Relaxed structures: WInO4

Films of WInO4 with (010) faces were cut to different thicknesses. Each has the bulk's composition, and bare surfaces. Indices refer to the conventional cell of the ordered crystal (Cmmm). On the tetragonal axes of the simpler crystal in which In and W aren't told apart, (010) is of the type {110}. The in-plane lattice was held at the bulk's, and all atoms relaxed.

WInO4 (Cmmm), relaxed in r2SCAN+rVV10:
{"group": "Cmmm", "cell": {"a": 6.758, "b": 6.976, "c": 3.041}, "sites": [["In", "2a", 0, 0, 0], ["O", "4h", 0.2205, 0, 0.5], ["O", "4i", 0, 0.3075, 0], ["W", "2c", 0, 0.5, 0.5]]}

The (010) surface of WInO4 (Cmmm), 3.5 Å film, relaxed in r2SCAN:
6
Lattice="3.0467 0 0 0 6.7713 0 0 0 15.697" pbc="T T F"
O 0 0 6.626
W 1.523 0 7.849
O 1.523 1.967 7.849
In 0 3.386 7.849
O 1.523 4.804 7.849
O 0 0 9.071

The (010) surface of WInO4 (Cmmm), 3.5 Å film, relaxed in PBEsol:
6
Lattice="3.0208 0 0 0 6.7998 0 0 0 15.697" pbc="T T F"
O 0 0 6.61
W 1.51 0 7.849
O 1.51 1.93 7.849
In 0 3.4 7.849
O 1.51 4.869 7.849
O 0 0 9.087

The (010) surface of WInO4 (Cmmm), 3.5 Å film, relaxed in r2SCAN+rVV10:
6
Lattice="3.0397 0 0 0 6.7567 0 0 0 15.697" pbc="T T F"
O 0 0 6.624
W 1.52 0 7.849
O 1.52 1.96 7.849
In 0 3.378 7.849
O 1.52 4.797 7.849
O 0 0 9.073

The (010) surface of WInO4 (Cmmm), 7.0 Å film, relaxed in r2SCAN:
12
Lattice="3.0467 0 0 0 6.7713 0 0 0 19.2102" pbc="T T F"
O 0 0 6.4
W 1.523 0 7.615
O 1.523 1.957 7.718
O 1.523 4.815 7.718
In 0 3.386 8.108
O 0 0 8.997
O 0 3.386 10.214
In 0 0 11.103
O 1.523 1.429 11.492
O 1.523 5.342 11.492
W 1.523 3.386 11.596
O 0 3.386 12.81

The (010) surface of WInO4 (Cmmm), 7.0 Å film, relaxed in PBEsol:
12
Lattice="3.0208 0 0 0 6.7998 0 0 0 19.2102" pbc="T T F"
O 0 0 6.381
W 1.51 0 7.605
O 1.51 1.954 7.692
O 1.51 4.846 7.692
In 0 3.4 8.104
O 0 0 8.987
O 0 3.4 10.223
In 0 0 11.106
O 1.51 1.446 11.518
O 1.51 5.354 11.518
W 1.51 3.4 11.605
O 0 3.4 12.829

The (010) surface of WInO4 (Cmmm), 7.0 Å film, relaxed in r2SCAN+rVV10:
12
Lattice="3.0397 0 0 0 6.7567 0 0 0 19.2102" pbc="T T F"
O 0 0 6.397
W 1.52 0 7.616
O 1.52 1.953 7.723
O 1.52 4.804 7.723
In 0 3.378 8.113
O 0 0 8.998
O 0 3.378 10.212
In 0 0 11.097
O 1.52 1.426 11.487
O 1.52 5.331 11.487
W 1.52 3.378 11.594
O 0 3.378 12.813

The (010) surface of WInO4 (Cmmm), 10.5 Å film, relaxed in r2SCAN:
18
Lattice="3.0467 0 0 0 6.7713 0 0 0 22.7234" pbc="T T F"
O 0 0 6.526
W 1.523 0 7.739
O 1.523 1.952 7.67
O 1.523 4.82 7.67
In 0 3.386 7.937
O 0 0 9.109
O 0 3.386 10.015
In 0 0 11.362
O 1.523 1.48 11.362
W 1.523 3.386 11.362
O 1.523 5.291 11.362
O 0 3.386 12.708
O 0 0 13.614
In 0 3.386 14.786
W 1.523 0 14.984
O 1.523 1.952 15.053
O 1.523 4.82 15.053
O 0 0 16.197

The (010) surface of WInO4 (Cmmm), 10.5 Å film, relaxed in PBEsol:
18
Lattice="3.0208 0 0 0 6.7998 0 0 0 22.7234" pbc="T T F"
O 0 0 6.494
O 1.51 1.949 7.637
O 1.51 4.851 7.637
W 1.51 0 7.714
In 0 3.4 7.923
O 0 0 9.086
O 0 3.4 10.006
In 0 0 11.362
O 1.51 1.493 11.362
W 1.51 3.4 11.362
O 1.51 5.306 11.362
O 0 3.4 12.717
O 0 0 13.638
In 0 3.4 14.801
W 1.51 0 15.009
O 1.51 1.949 15.086
O 1.51 4.851 15.086
O 0 0 16.23

The (010) surface of WInO4 (Cmmm), 10.5 Å film, relaxed in r2SCAN+rVV10:
18
Lattice="3.0397 0 0 0 6.7567 0 0 0 22.7234" pbc="T T F"
O 0 0 6.536
O 1.52 1.947 7.684
O 1.52 4.81 7.684
W 1.52 0 7.754
In 0 3.378 7.944
O 0 0 9.125
O 0 3.378 10.016
In 0 0 11.362
O 1.52 1.476 11.362
W 1.52 3.378 11.362
O 1.52 5.28 11.362
O 0 3.378 12.708
O 0 0 13.599
In 0 3.378 14.779
W 1.52 0 14.969
O 1.52 1.947 15.039
O 1.52 4.81 15.039
O 0 0 16.187

The (010) surface of WInO4 (Cmmm), 14.1 Å film, relaxed in r2SCAN:
24
Lattice="3.0467 0 0 0 6.7713 0 0 0 26.2366" pbc="T T F"
O 0 0 6.485
W 1.523 0 7.699
O 1.523 1.952 7.692
O 1.523 4.819 7.692
In 0 3.386 8.026
O 0 0 9.072
O 0 3.386 10.106
In 0 0 11.255
O 1.523 1.492 11.34
O 1.523 5.279 11.34
W 1.523 3.386 11.464
O 0 3.386 12.803
O 0 0 13.434
W 1.523 0 14.772
O 1.523 1.894 14.896
O 1.523 4.878 14.896
In 0 3.386 14.981
O 0 0 16.131
O 0 3.386 17.164
In 0 0 18.21
O 1.523 1.434 18.545
W 1.523 3.386 18.538
O 1.523 5.338 18.545
O 0 3.386 19.751

The (010) surface of WInO4 (Cmmm), 14.1 Å film, relaxed in PBEsol:
24
Lattice="3.0208 0 0 0 6.7998 0 0 0 26.2366" pbc="T T F"
O 0 0 6.449
W 1.51 0 7.671
O 1.51 1.949 7.653
O 1.51 4.851 7.653
In 0 3.4 8.007
O 0 0 9.047
O 0 3.4 10.095
In 0 0 11.243
O 1.51 1.505 11.333
O 1.51 5.295 11.333
W 1.51 3.4 11.458
O 0 3.4 12.804
O 0 0 13.433
W 1.51 0 14.779
O 1.51 1.895 14.904
O 1.51 4.905 14.904
In 0 3.4 14.993
O 0 0 16.141
O 0 3.4 17.189
In 0 0 18.229
O 1.51 1.451 18.584
W 1.51 3.4 18.565
O 1.51 5.349 18.584
O 0 3.4 19.787

The (010) surface of WInO4 (Cmmm), 14.1 Å film, relaxed in r2SCAN+rVV10:
24
Lattice="3.0397 0 0 0 6.7567 0 0 0 26.2366" pbc="T T F"
O 0 0 6.495
W 1.52 0 7.712
O 1.52 1.948 7.709
O 1.52 4.809 7.709
In 0 3.378 8.042
O 0 0 9.086
O 0 3.378 10.115
In 0 0 11.256
O 1.52 1.488 11.346
O 1.52 5.269 11.346
W 1.52 3.378 11.474
O 0 3.378 12.812
O 0 0 13.425
W 1.52 0 14.763
O 1.52 1.89 14.89
O 1.52 4.866 14.89
In 0 3.378 14.98
O 0 0 16.121
O 0 3.378 17.151
In 0 0 18.194
O 1.52 1.43 18.528
W 1.52 3.378 18.524
O 1.52 5.326 18.528
O 0 3.378 19.742
